Relaxed structures from a DFT study of XeF2 adsorbed on Si(110), with one H on each top Si atom

They can include metastable forms and reference structures, such as a clean host or a free molecule. Learned potentials proposed many of the starting structures, and made any amorphous part.

A slab (F2H24Si60Xe), relaxed in r2SCAN+rVV10 with the first 24 atoms held:
87
Lattice="11.531 0 0 0 10.8715 0 0 0 31" pbc="T T F"
H 0 0.874 5
H 3.844 0.874 5
H 7.687 0.874 5
H 1.922 3.203 5
H 5.766 3.203 5
H 9.609 3.203 5
H 0 6.309 5
H 3.844 6.309 5
H 7.687 6.309 5
H 1.922 8.639 5
H 5.766 8.639 5
H 9.609 8.639 5
Si 0 0 6.214
Si 3.844 0 6.214
Si 7.687 0 6.214
Si 1.922 4.077 6.214
Si 5.766 4.077 6.214
Si 9.609 4.077 6.214
Si 0 5.436 6.214
Si 3.844 5.436 6.214
Si 7.687 5.436 6.214
Si 1.922 9.513 6.214
Si 5.766 9.513 6.214
Si 9.609 9.513 6.214
Si 0 1.36 8.126
Si 3.844 1.359 8.13
Si 7.687 1.36 8.128
Si 1.922 2.718 8.129
Si 5.765 2.718 8.129
Si 9.609 2.718 8.129
Si 0 6.795 8.129
Si 3.844 6.794 8.129
Si 7.687 6.794 8.129
Si 1.923 8.153 8.129
Si 5.765 8.153 8.129
Si 9.609 8.152 8.128
Si 1.922 4.077 10.049
Si 5.765 4.077 10.049
Si 9.61 4.077 10.049
Si 0 5.437 10.049
Si 3.843 5.436 10.049
Si 7.688 5.436 10.05
Si 1.923 9.51 10.049
Si 5.765 9.511 10.049
Si 9.609 9.512 10.046
Si 0.001 10.868 10.04
Si 3.844 10.87 10.049
Si 7.687 10.87 10.045
Si 0.001 1.353 11.956
Si 3.844 1.355 11.97
Si 7.686 1.36 11.961
Si 1.922 2.715 11.967
Si 5.764 2.718 11.968
Si 9.611 2.714 11.966
Si 0 6.794 11.971
Si 3.842 6.792 11.971
Si 7.689 6.792 11.973
Si 5.765 8.15 11.969
Si 1.922 8.154 11.972
Si 9.61 8.155 11.968
Si 1.921 4.081 13.879
Si 5.766 4.079 13.883
Si 9.611 4.079 13.878
Si 0 5.424 13.881
Si 3.844 5.422 13.88
Si 7.688 5.421 13.882
Si 1.923 9.515 13.889
Si 5.764 9.518 13.878
Si 9.61 9.527 13.879
Si 0.008 10.864 13.869
Si 3.843 10.861 13.883
Si 7.681 10.864 13.868
H 0.022 0.909 15.049
H 3.848 0.864 15.095
H 7.667 0.874 15.078
H 1.92 3.206 15.092
H 5.767 3.203 15.094
H 9.61 3.203 15.092
H -0.001 6.296 15.095
H 3.841 6.296 15.093
H 7.692 6.295 15.095
H 1.915 8.642 15.101
H 5.773 8.646 15.093
H 9.604 8.65 15.09
F 11.274 9.962 17.208
Xe 9.737 0.324 17.548
F 8.206 1.555 17.886

A slab (F2H24Si60Xe), relaxed in r2SCAN+rVV10 with the first 24 atoms held:
87
Lattice="11.531 0 0 0 10.8715 0 0 0 31" pbc="T T F"
H 0 0.874 5
H 3.844 0.874 5
H 7.687 0.874 5
H 1.922 3.203 5
H 5.766 3.203 5
H 9.609 3.203 5
H 0 6.309 5
H 3.844 6.309 5
H 7.687 6.309 5
H 1.922 8.639 5
H 5.766 8.639 5
H 9.609 8.639 5
Si 0 0 6.214
Si 3.844 0 6.214
Si 7.687 0 6.214
Si 1.922 4.077 6.214
Si 5.766 4.077 6.214
Si 9.609 4.077 6.214
Si 0 5.436 6.214
Si 3.844 5.436 6.214
Si 7.687 5.436 6.214
Si 1.922 9.513 6.214
Si 5.766 9.513 6.214
Si 9.609 9.513 6.214
Si -0.001 1.359 8.129
Si 3.844 1.359 8.129
Si 7.688 1.358 8.129
Si 1.921 2.717 8.126
Si 5.766 2.717 8.128
Si 9.609 2.718 8.129
Si -0.001 6.795 8.129
Si 3.844 6.797 8.127
Si 7.688 6.795 8.129
Si 1.921 8.154 8.129
Si 5.766 8.154 8.129
Si 9.609 8.154 8.129
Si 0 0 10.049
Si 3.843 -0.001 10.049
Si 7.688 -0.001 10.049
Si 1.921 4.079 10.041
Si 5.766 4.078 10.045
Si 9.61 4.077 10.049
Si 0 5.438 10.049
Si 3.844 5.436 10.044
Si 7.688 5.437 10.049
Si 1.921 9.512 10.049
Si 5.765 9.512 10.049
Si 9.61 9.512 10.049
Si 0.001 1.361 11.967
Si 3.842 1.361 11.967
Si 7.689 1.358 11.969
Si 1.921 2.723 11.959
Si 5.766 2.715 11.962
Si 9.61 2.72 11.97
Si 0 6.792 11.973
Si 3.843 6.794 11.964
Si 7.688 6.796 11.969
Si 1.921 8.153 11.971
Si 5.765 8.154 11.971
Si 9.611 8.154 11.97
Si 1.916 4.084 13.872
Si 5.77 4.083 13.87
Si 9.611 4.085 13.884
Si -0.001 5.431 13.891
Si 3.844 5.422 13.872
Si 7.689 5.428 13.88
Si 1.923 9.521 13.882
Si 5.765 9.524 13.88
Si 9.61 9.523 13.88
Si 0.001 10.865 13.879
Si 3.843 10.867 13.879
Si 7.688 10.866 13.882
H 0.002 0.867 15.092
H 3.845 0.871 15.093
H 7.685 0.868 15.094
H 1.911 3.167 15.052
H 5.775 3.204 15.082
H 9.605 3.209 15.095
H 0.004 6.306 15.101
H 3.852 6.304 15.08
H 7.68 6.299 15.094
H 1.924 8.648 15.095
H 9.611 8.649 15.093
H 5.762 8.651 15.094
F 2.099 5.093 17.109
Xe 3.698 3.98 17.562
F 5.292 2.874 18.017

A slab (F2H24Si60Xe), relaxed in r2SCAN+rVV10 with the first 24 atoms held:
87
Lattice="11.531 0 0 0 10.8715 0 0 0 31" pbc="T T F"
H 0 0.874 5
H 3.844 0.874 5
H 7.687 0.874 5
H 1.922 3.203 5
H 5.766 3.203 5
H 9.609 3.203 5
H 0 6.309 5
H 3.844 6.309 5
H 7.687 6.309 5
H 1.922 8.639 5
H 5.766 8.639 5
H 9.609 8.639 5
Si 0 0 6.214
Si 3.844 0 6.214
Si 7.687 0 6.214
Si 1.922 4.077 6.214
Si 5.766 4.077 6.214
Si 9.609 4.077 6.214
Si 0 5.436 6.214
Si 3.844 5.436 6.214
Si 7.687 5.436 6.214
Si 1.922 9.513 6.214
Si 5.766 9.513 6.214
Si 9.609 9.513 6.214
Si 0 1.36 8.126
Si 3.844 1.359 8.129
Si 7.687 1.36 8.128
Si 1.922 2.718 8.129
Si 5.765 2.719 8.129
Si 9.609 2.718 8.129
Si 0 6.795 8.129
Si 3.844 6.795 8.129
Si 7.687 6.795 8.129
Si 1.922 8.154 8.129
Si 5.765 8.154 8.129
Si 9.609 8.153 8.128
Si 3.843 0 10.049
Si 7.687 -0.001 10.045
Si 1.922 4.078 10.048
Si 5.765 4.078 10.049
Si 9.61 4.078 10.048
Si 0 5.437 10.049
Si 3.843 5.437 10.048
Si 7.688 5.437 10.049
Si 1.922 9.511 10.049
Si 5.765 9.512 10.049
Si 9.609 9.513 10.045
Si 0.001 10.87 10.041
Si 0.001 1.355 11.958
Si 3.843 1.358 11.97
Si 7.686 1.363 11.961
Si 1.921 2.717 11.967
Si 5.763 2.72 11.968
Si 9.611 2.717 11.966
Si 0.001 6.796 11.971
Si 3.842 6.795 11.97
Si 7.688 6.795 11.971
Si 1.922 8.157 11.973
Si 5.765 8.153 11.969
Si 9.61 8.156 11.966
Si 1.921 4.084 13.879
Si 5.765 4.083 13.882
Si 9.61 4.082 13.879
Si -0.001 5.428 13.882
Si 3.844 5.426 13.88
Si 7.688 5.425 13.881
Si 1.923 9.518 13.891
Si 5.764 9.522 13.879
Si 9.609 9.529 13.874
Si 0.007 10.866 13.871
Si 3.842 10.864 13.883
Si 7.682 10.867 13.869
H 0.014 0.912 15.051
H 3.848 0.869 15.094
H 7.674 0.877 15.079
H 1.92 3.21 15.092
H 5.768 3.208 15.094
H 9.608 3.205 15.093
H 3.841 6.3 15.093
H 7.691 6.298 15.094
H 11.529 6.301 15.095
H 1.918 8.644 15.101
H 9.601 8.65 15.084
H 5.773 8.651 15.094
F 11.326 9.879 17.121
Xe 9.744 0.153 17.55
F 8.166 1.293 17.98

A slab (F2H24Si60Xe), relaxed in r2SCAN+rVV10 with the first 24 atoms held:
87
Lattice="11.531 0 0 0 10.8715 0 0 0 31" pbc="T T F"
H 0 0.874 5
H 3.844 0.874 5
H 7.687 0.874 5
H 1.922 3.203 5
H 5.766 3.203 5
H 9.609 3.203 5
H 0 6.309 5
H 3.844 6.309 5
H 7.687 6.309 5
H 1.922 8.639 5
H 5.766 8.639 5
H 9.609 8.639 5
Si 0 0 6.214
Si 3.844 0 6.214
Si 7.687 0 6.214
Si 1.922 4.077 6.214
Si 5.766 4.077 6.214
Si 9.609 4.077 6.214
Si 0 5.436 6.214
Si 3.844 5.436 6.214
Si 7.687 5.436 6.214
Si 1.922 9.513 6.214
Si 5.766 9.513 6.214
Si 9.609 9.513 6.214
Si 0.011 1.351 8.128
Si 7.686 1.368 8.122
Si 1.925 2.715 8.134
Si 5.757 2.712 8.124
Si 9.625 2.702 8.116
Si -0.001 6.806 8.121
Si 3.838 6.795 8.129
Si 7.685 6.797 8.124
Si 1.924 8.165 8.139
Si 5.758 8.158 8.124
Si 9.606 8.159 8.124
Si 3.845 1.346 8.158
Si 7.68 0.016 10.039
Si 9.633 4.047 10.032
Si 5.753 4.065 10.042
Si 3.828 5.424 10.04
Si 7.708 5.372 9.993
Si 11.528 5.451 10.035
Si 5.77 9.517 10.042
Si 9.603 9.539 10.027
Si 0.003 0.016 10.064
Si 3.842 0.016 10.126
Si 1.901 4.079 10.052
Si 1.926 9.531 10.064
Si 5.855 8.014 11.841
Si 7.761 6.699 11.895
Si 0.009 6.854 11.924
Si 9.599 8.159 11.914
Si 7.665 1.368 11.967
Si 11.521 1.358 12.003
Si 5.75 2.739 11.986
Si 9.601 2.717 11.977
Si 1.878 2.783 12.015
Si 3.86 6.785 11.95
Si 1.96 8.184 11.985
Si 3.801 1.422 12.053
H 4.591 9.971 13.364
Si 5.893 9.317 13.736
Si 11.481 5.538 13.838
Si 9.552 9.484 13.842
Si 5.758 4.109 13.89
Si 9.622 4.107 13.873
Si 1.862 4.221 13.897
Si 7.693 5.427 13.865
Si 3.844 5.467 13.889
Si 1.863 9.496 13.947
Si 7.649 10.841 13.852
Si 11.456 10.823 13.896
Si 3.415 0.384 14.162
F 2.466 1.441 14.935
H 7.702 6.363 15.031
H 11.436 6.417 15.046
H 5.655 8.575 15.002
H 9.537 8.601 15.048
H 7.585 0.775 15.105
H 11.389 0.8 15.121
H 5.774 3.214 15.085
H 9.676 3.248 15.095
H 3.876 6.372 15.077
H 1.854 8.597 15.14
H 1.748 3.516 15.194
F 4.59 0.39 15.27
Xe 3.829 3.451 17.815

A slab (F2H24Si60Xe), relaxed in r2SCAN+rVV10 with the first 24 atoms held:
87
Lattice="11.531 0 0 0 10.8715 0 0 0 31" pbc="T T F"
H 0 0.874 5
H 3.844 0.874 5
H 7.687 0.874 5
H 1.922 3.203 5
H 5.766 3.203 5
H 9.609 3.203 5
H 0 6.309 5
H 3.844 6.309 5
H 7.687 6.309 5
H 1.922 8.639 5
H 5.766 8.639 5
H 9.609 8.639 5
Si 0 0 6.214
Si 3.844 0 6.214
Si 7.687 0 6.214
Si 1.922 4.077 6.214
Si 5.766 4.077 6.214
Si 9.609 4.077 6.214
Si 0 5.436 6.214
Si 3.844 5.436 6.214
Si 7.687 5.436 6.214
Si 1.922 9.513 6.214
Si 5.766 9.513 6.214
Si 9.609 9.513 6.214
Si 0 1.358 8.13
Si 3.844 1.359 8.128
Si 7.687 1.359 8.13
Si 1.921 2.716 8.127
Si 5.766 2.718 8.128
Si 9.609 2.718 8.129
Si -0.001 6.797 8.127
Si 3.844 6.796 8.129
Si 7.688 6.795 8.129
Si 1.922 8.154 8.129
Si 5.766 8.153 8.128
Si 9.609 8.155 8.129
Si 1.921 4.083 10.04
Si 5.767 4.077 10.046
Si 9.61 4.077 10.048
Si -0.001 5.438 10.045
Si 3.845 5.436 10.047
Si 7.688 5.436 10.047
Si 1.921 9.512 10.049
Si 5.766 9.51 10.048
Si 9.609 9.514 10.048
Si 3.844 10.867 10.046
Si -0.001 0.001 10.051
Si 7.687 0 10.05
Si 3.846 1.362 11.962
Si 7.688 1.359 11.97
Si 11.53 1.358 11.973
Si 1.92 2.719 11.957
Si 5.768 2.722 11.967
Si 9.61 2.721 11.97
Si 0.001 6.801 11.961
Si 3.84 6.784 11.974
Si 7.689 6.793 11.968
Si 5.762 8.146 11.964
Si 1.927 8.157 11.972
Si 9.607 8.157 11.968
Si 1.91 4.097 13.861
Si 5.772 4.077 13.885
Si 9.606 4.088 13.882
Si 3.849 5.421 13.898
Si 7.685 5.429 13.881
Si 11.521 5.442 13.878
Si 1.918 9.523 13.891
Si 5.774 9.51 13.878
Si 9.611 9.521 13.88
Si 3.852 10.854 13.867
Si 7.689 10.863 13.881
Si 11.529 10.869 13.89
H 7.686 0.861 15.096
H 11.52 0.871 15.101
H 5.794 3.186 15.081
H 9.608 3.211 15.091
H -0.001 6.321 15.086
H 3.844 6.314 15.095
H 7.686 6.306 15.091
H 1.925 8.642 15.098
H 5.767 8.636 15.09
H 9.607 8.644 15.09
F 3.885 0.93 15.176
F 1.857 3.128 15.156
H 0.3 3.769 17.166
H 11.335 4.117 17.595
Xe 3.977 3.886 17.87

A slab (F2H24Si60Xe), relaxed in r2SCAN+rVV10 with the first 24 atoms held:
87
Lattice="11.531 0 0 0 10.8715 0 0 0 31" pbc="T T F"
H 0 0.874 5
H 3.844 0.874 5
H 7.687 0.874 5
H 1.922 3.203 5
H 5.766 3.203 5
H 9.609 3.203 5
H 0 6.309 5
H 3.844 6.309 5
H 7.687 6.309 5
H 1.922 8.639 5
H 5.766 8.639 5
H 9.609 8.639 5
Si 0 0 6.214
Si 3.844 0 6.214
Si 7.687 0 6.214
Si 1.922 4.077 6.214
Si 5.766 4.077 6.214
Si 9.609 4.077 6.214
Si 0 5.436 6.214
Si 3.844 5.436 6.214
Si 7.687 5.436 6.214
Si 1.922 9.513 6.214
Si 5.766 9.513 6.214
Si 9.609 9.513 6.214
Si 0 1.359 8.129
Si 3.843 1.36 8.126
Si 7.687 1.36 8.128
Si 1.921 2.719 8.129
Si 5.765 2.718 8.129
Si 9.609 2.718 8.128
Si -0.001 6.795 8.129
Si 3.844 6.794 8.13
Si 7.688 6.796 8.128
Si 1.922 8.153 8.129
Si 5.765 8.153 8.129
Si 9.609 8.154 8.129
Si 3.842 0 10.042
Si 1.921 4.079 10.048
Si 5.764 4.077 10.048
Si 9.609 4.076 10.047
Si -0.001 5.437 10.049
Si 7.686 5.433 10.045
Si 1.922 9.51 10.049
Si 5.765 9.517 10.045
Si 9.61 9.511 10.05
Si 0.001 10.87 10.047
Si 7.688 10.87 10.046
Si 3.844 5.438 10.052
Si 0.002 1.356 11.967
Si 3.844 1.364 11.954
Si 7.684 1.352 11.966
Si 1.92 2.721 11.966
Si 5.769 2.72 11.967
Si 9.607 2.712 11.961
Si -0.001 6.793 11.971
Si 3.844 6.794 11.976
Si 7.686 6.797 11.964
Si 1.922 8.153 11.971
Si 5.763 8.161 11.97
Si 9.61 8.155 11.972
Si 3.828 0.011 13.873
Si 1.924 4.083 13.881
Si 5.76 4.079 13.889
Si 9.617 4.072 13.877
Si 0.002 5.424 13.881
Si 3.842 5.429 13.89
Si 7.692 5.409 13.863
Si 1.919 9.523 13.88
Si 5.757 9.547 13.876
Si 9.612 9.515 13.888
Si 7.697 10.868 13.89
Si 11.528 10.864 13.88
H 0 0.87 15.09
H 3.812 0.906 15.068
H 7.71 0.893 15.085
H 1.92 3.205 15.091
H 5.767 3.194 15.095
H 9.61 3.196 15.088
H 3.838 6.302 15.102
H 11.529 6.296 15.095
H 9.621 8.638 15.095
H 1.925 8.654 15.095
F 7.72 6.356 15.173
F 5.723 8.592 15.18
H 7.686 8.051 17.178
Xe 5.674 0.472 17.843
H 7.939 8.383 17.792
